Relaxed point defects in BaNiGe (Pnma)

Each is one defect in a periodic cell, named by the atoms that it adds and removes. Nearby atoms may have rearranged, and its site needn't be the most stable one. Unless it was free, the lattice is the bulk crystal's, which may come from another functional.

One interstitial Ne atom (Ba24Ge24NeNi24), relaxed in r2SCAN with the lattice free:
73
Lattice="12.0506 0 -0.0124 0 12.5556 0 6.0129 0 12.0883" pbc="T T T"
Ni 9.558 1.038 0.549
Ni 3.577 1.051 0.521
Ni 3.58 5.231 0.52
Ni 9.616 5.231 0.513
Ni 3.577 9.412 0.521
Ni 9.558 9.425 0.549
Ne 0.32 11.509 0.625
Ge 9.827 3.139 1.448
Ge 9.827 7.324 1.448
Ge 3.833 11.509 1.418
Ge 3.781 3.147 1.47
Ge 3.781 7.316 1.47
Ge 9.598 11.509 1.533
Ba 6.722 1.07 1.823
Ba 6.756 5.231 1.818
Ba 12.771 5.231 1.837
Ba 6.722 9.393 1.823
Ba 12.819 1.281 1.927
Ba 12.819 9.182 1.927
Ba 3.755 1.039 4.283
Ba 9.744 1.05 4.276
Ba 3.74 5.231 4.28
Ba 9.784 5.231 4.28
Ba 3.755 9.424 4.283
Ba 9.744 9.413 4.276
Ge 6.816 3.145 4.628
Ge 6.816 7.318 4.628
Ge 6.812 11.509 4.625
Ge 12.819 11.509 4.588
Ge 12.843 3.162 4.674
Ge 12.843 7.301 4.674
Ni 6.605 1.047 5.565
Ni 12.629 1.044 5.566
Ni 6.616 5.231 5.578
Ni 12.644 5.231 5.636
Ni 6.605 9.416 5.565
Ni 12.629 9.419 5.566
Ni 5.469 3.141 6.547
Ni 5.469 7.322 6.547
Ni 5.461 11.509 6.543
Ni 11.481 11.509 6.525
Ni 11.489 3.14 6.581
Ni 11.489 7.323 6.581
Ge 11.277 1.042 7.486
Ge 5.257 1.05 7.484
Ge 5.266 5.231 7.494
Ge 11.278 5.231 7.53
Ge 5.257 9.413 7.484
Ge 11.277 9.421 7.486
Ba 8.333 3.147 7.846
Ba 8.333 7.316 7.846
Ba 8.35 11.509 7.844
Ba 14.33 11.509 7.796
Ba 14.371 3.138 7.857
Ba 14.371 7.324 7.857
Ba 5.248 11.509 10.165
Ba 5.333 3.142 10.31
Ba 11.355 3.143 10.314
Ba 5.333 7.321 10.31
Ba 11.355 7.32 10.314
Ba 11.413 11.509 10.263
Ge 8.314 1.062 10.647
Ge 8.314 9.401 10.647
Ge 14.323 1.049 10.659
Ge 8.262 5.231 10.681
Ge 14.307 5.231 10.665
Ge 14.323 9.414 10.659
Ni 8.707 11.509 11.461
Ni 8.485 3.139 11.609
Ni 14.524 3.141 11.596
Ni 8.485 7.324 11.609
Ni 14.524 7.322 11.596
Ni 14.511 11.509 11.588
